Relaxed structures: Im-3m Li(100) on Fm-3m Ir(100)

8 cells of Li(100) on 13 of Ir(100), with [011] along [015]; the film is strained by −0.5% and −0.5% in the plane and +1.1% along its normal. The learned potential PET-MAD placed the film on the substrate, for up to three pairs of terminations. DFT then relaxed up to 6 Å on each side of the interface, with the rest of the substrate held and the rest of the film rigid, and the same atoms of each slab alone.

The interface (Ir91Li56), relaxed in r2SCAN+rVV10:
147
Lattice="-8.1302 -5.4201 0 5.4201 -8.1302 0 0 0 36" pbc="T T F"
Ir -2.705 -10.846 6.553
Ir 0.005 -10.846 6.553
Ir -5.415 -8.136 6.553
Ir -2.705 -8.136 6.553
Ir 0.005 -8.136 6.553
Ir 2.715 -8.136 6.553
Ir -8.125 -5.426 6.553
Ir -5.415 -5.426 6.553
Ir -2.705 -5.426 6.553
Ir 0.005 -5.426 6.553
Ir 2.715 -5.426 6.553
Ir -2.705 -2.716 6.553
Ir 0.005 -2.716 6.553
Ir -1.352 -12.199 8.378
Ir -4.062 -9.489 8.378
Ir -1.352 -9.489 8.378
Ir 1.358 -9.489 8.378
Ir -6.772 -6.779 8.378
Ir -4.062 -6.779 8.378
Ir -1.352 -6.779 8.378
Ir 1.358 -6.779 8.378
Ir 4.068 -6.779 8.378
Ir -4.062 -4.069 8.378
Ir -1.352 -4.069 8.378
Ir 1.358 -4.069 8.378
Ir -1.352 -1.359 8.378
Ir -2.709 -10.841 10.306
Ir 0.001 -10.841 10.306
Ir -5.419 -8.132 10.306
Ir -2.709 -8.132 10.306
Ir 0.001 -8.132 10.306
Ir 2.711 -8.132 10.306
Ir -5.419 -5.421 10.306
Ir -2.709 -5.421 10.306
Ir 0.001 -5.421 10.306
Ir 2.711 -5.421 10.306
Ir -2.709 -2.711 10.306
Ir 0.001 -2.711 10.306
Ir 0.001 -0.001 10.306
Ir -1.355 -12.195 12.237
Ir -4.065 -9.485 12.237
Ir -1.355 -9.485 12.237
Ir 1.355 -9.485 12.237
Ir -6.775 -6.775 12.237
Ir -4.065 -6.775 12.237
Ir -1.355 -6.775 12.237
Ir 1.355 -6.775 12.237
Ir 4.065 -6.775 12.237
Ir -4.065 -4.065 12.237
Ir -1.355 -4.065 12.237
Ir 1.355 -4.065 12.237
Ir -1.355 -1.355 12.237
Ir -0.001 -2.711 14.149
Ir -2.711 -10.84 14.152
Ir 0 -10.84 14.152
Ir -5.42 -8.131 14.152
Ir -2.709 -8.13 14.152
Ir 0 -8.13 14.152
Ir 2.71 -8.131 14.153
Ir -5.42 -5.421 14.154
Ir -2.71 -5.42 14.153
Ir 0 -5.421 14.152
Ir 2.71 -5.42 14.152
Ir -2.71 -2.712 14.151
Ir 0.001 -0.001 14.152
Ir -1.356 -12.192 16.09
Ir -4.065 -9.485 16.093
Ir -1.358 -9.485 16.096
Ir 1.355 -9.488 16.09
Ir -6.777 -6.78 16.087
Ir -4.064 -6.778 16.091
Ir -1.354 -6.778 16.09
Ir 1.353 -6.775 16.09
Ir 4.065 -6.776 16.09
Ir -4.063 -4.064 16.093
Ir -1.354 -4.066 16.091
Ir 1.354 -4.065 16.09
Ir -1.355 -1.359 16.087
Ir -2.715 -10.842 17.935
Ir 0.003 -10.84 17.941
Ir -5.427 -8.131 17.934
Ir -2.711 -8.126 17.945
Ir 0.005 -8.129 17.929
Ir 2.71 -8.133 17.932
Ir -5.422 -5.426 17.922
Ir -2.707 -5.418 17.932
Ir 0.001 -5.418 17.938
Ir 2.705 -5.424 17.93
Ir -2.703 -2.708 17.934
Ir -0.002 -2.713 17.943
Ir -0.002 -0.008 17.924
Li -1.377 -12.228 19.699
Li -4.098 -9.486 19.728
Li -1.34 -9.48 19.741
Li -4.023 -4.078 19.725
Li 1.367 -9.469 19.786
Li -6.758 -6.791 19.8
Li 1.346 -6.794 19.808
Li 4.069 -6.807 19.76
Li -4.124 -6.736 19.77
Li -1.33 -6.747 19.751
Li -1.377 -4.056 19.85
Li 1.352 -4.098 19.817
Li -1.336 -1.331 19.814
Li 0.013 -11.273 21.895
Li -2.674 -7.82 21.919
Li -2.803 -10.682 21.951
Li -5.236 -8.636 22.451
Li -0.159 -8.635 22.459
Li -7.211 -5.3 22.517
Li 0.065 -2.684 22.543
Li 2.635 -9.974 22.645
Li 2.865 -6.75 22.621
Li -0.201 -5.678 22.569
Li -3.442 -5.151 22.672
Li 0.466 -11.313 24.68
Li -2.921 -10.635 24.68
Li 4.531 -8.603 24.68
Li 1.144 -7.925 24.68
Li -2.244 -7.248 24.68
Li -5.631 -6.57 24.68
Li 1.821 -4.538 24.68
Li -1.566 -3.86 24.68
Li -1.566 -12.665 26.383
Li 2.499 -9.955 26.383
Li -0.889 -9.277 26.383
Li -4.276 -8.6 26.383
Li 3.177 -6.567 26.383
Li -0.211 -5.89 26.383
Li -3.599 -5.212 26.383
Li 0.467 -2.502 26.383
Li 0.469 -11.305 28.083
Li -2.919 -10.627 28.083
Li 4.534 -8.595 28.083
Li 1.146 -7.917 28.083
Li -2.241 -7.24 28.083
Li -5.629 -6.562 28.083
Li 1.824 -4.529 28.083
Li -1.563 -3.852 28.083
Li -1.563 -12.659 29.951
Li 2.502 -9.949 29.951
Li -0.885 -9.272 29.951
Li -4.273 -8.594 29.951
Li 3.18 -6.562 29.951
Li -0.208 -5.884 29.951
Li -3.595 -5.207 29.951
Li 0.47 -2.497 29.951

The strained slab of Im-3m Li(100) alone (Li56), relaxed in r2SCAN+rVV10:
56
Lattice="-8.1302 -5.4201 0 5.4201 -8.1302 0 0 0 24" pbc="T T F"
Li -1.605 -12.697 6.552
Li 2.46 -9.987 6.552
Li -0.927 -9.309 6.552
Li -4.315 -8.632 6.552
Li 3.138 -6.599 6.552
Li -0.25 -5.922 6.552
Li -3.637 -5.244 6.552
Li 0.428 -2.534 6.552
Li 0.427 -11.343 8.425
Li -2.96 -10.665 8.425
Li 4.493 -8.633 8.425
Li 1.105 -7.955 8.425
Li -2.283 -7.278 8.425
Li -5.67 -6.6 8.425
Li 1.783 -4.568 8.425
Li -1.605 -3.89 8.425
Li -1.606 -12.7 10.201
Li 2.459 -9.99 10.201
Li -0.928 -9.312 10.201
Li -4.316 -8.635 10.201
Li 3.137 -6.602 10.201
Li -0.251 -5.925 10.201
Li -3.638 -5.247 10.201
Li 0.427 -2.537 10.201
Li 0.427 -11.346 12.001
Li -2.961 -10.669 12.001
Li 4.492 -8.636 12.001
Li 1.104 -7.959 12.001
Li -2.283 -7.281 12.001
Li -5.671 -6.604 12.001
Li 1.782 -4.571 12.001
Li -1.606 -3.894 12.001
Li -1.606 -12.698 13.704
Li 2.459 -9.988 13.704
Li -0.928 -9.311 13.704
Li -4.316 -8.633 13.704
Li 3.137 -6.601 13.704
Li -0.251 -5.923 13.704
Li -3.638 -5.246 13.704
Li 0.427 -2.536 13.704
Li 0.429 -11.338 15.404
Li -2.958 -10.66 15.404
Li 4.494 -8.628 15.404
Li 1.107 -7.95 15.404
Li -2.281 -7.273 15.404
Li -5.668 -6.595 15.404
Li 1.784 -4.563 15.404
Li -1.603 -3.885 15.404
Li -1.603 -12.693 17.273
Li 2.463 -9.982 17.273
Li -0.925 -9.305 17.273
Li -4.313 -8.627 17.273
Li 3.14 -6.595 17.273
Li -0.248 -5.917 17.273
Li -3.635 -5.24 17.273
Li 0.43 -2.53 17.273
